Relaxed structures from a DFT study of gaseous GeMe3I; name: iodotrimethylgermane

They can include metastable forms and fragments. An ion may have rearranged or come apart. Learned potentials proposed many of the starting structures.

The neutral form of GeMe3I (3 C, 1 Ge, 9 H and 1 I atoms, singlet), relaxed in ωB97X-D3(BJ):
14
pbc="F F F"
Ge 0.131 -0.337 -0.084
C 0.202 -0.172 1.85
H -0.415 -0.95 2.322
H 1.237 -0.28 2.205
H -0.177 0.816 2.156
C 1.29 0.946 -0.968
H 0.947 1.971 -0.753
H 1.276 0.788 -2.055
H 2.324 0.837 -0.61
C -1.689 -0.26 -0.756
H -2.304 -1.037 -0.281
H -2.129 0.726 -0.537
H -1.701 -0.419 -1.844
I 1.01 -2.627 -0.644

The cation of GeMe3I (3 C, 1 Ge, 9 H and 1 I atoms, charge +1, doublet), relaxed in ωB97X-D3(BJ):
14
pbc="F F F"
Ge -0.008 -0.129 -0.049
C 0.223 -0.626 1.794
H -0.585 -1.287 2.138
H 1.196 -1.111 1.956
H 0.19 0.298 2.395
C 1.495 0.697 -0.933
H 1.565 1.725 -0.54
H 1.348 0.756 -2.02
H 2.437 0.179 -0.704
C -1.763 0.416 -0.616
H -2.537 -0.263 -0.234
H -1.951 1.42 -0.2
H -1.826 0.476 -1.712
I 0.217 -2.551 -1.274

The anion of GeMe3I (3 C, 1 Ge, 9 H and 1 I atoms, charge -1, doublet), relaxed in ωB97X-D3(BJ):
14
pbc="F F F"
Ge -0.767 0.498 0.203
C -0.022 -0.216 1.869
H -0.738 -0.881 2.375
H 0.878 -0.792 1.592
H 0.264 0.594 2.558
C 0.535 1.673 -0.671
H 0.135 2.085 -1.611
H 1.422 1.055 -0.893
H 0.827 2.506 -0.012
C -1.266 -0.97 -0.997
H -1.995 -1.645 -0.523
H -1.69 -0.59 -1.939
H -0.339 -1.529 -1.214
I 2.754 -1.786 -0.737
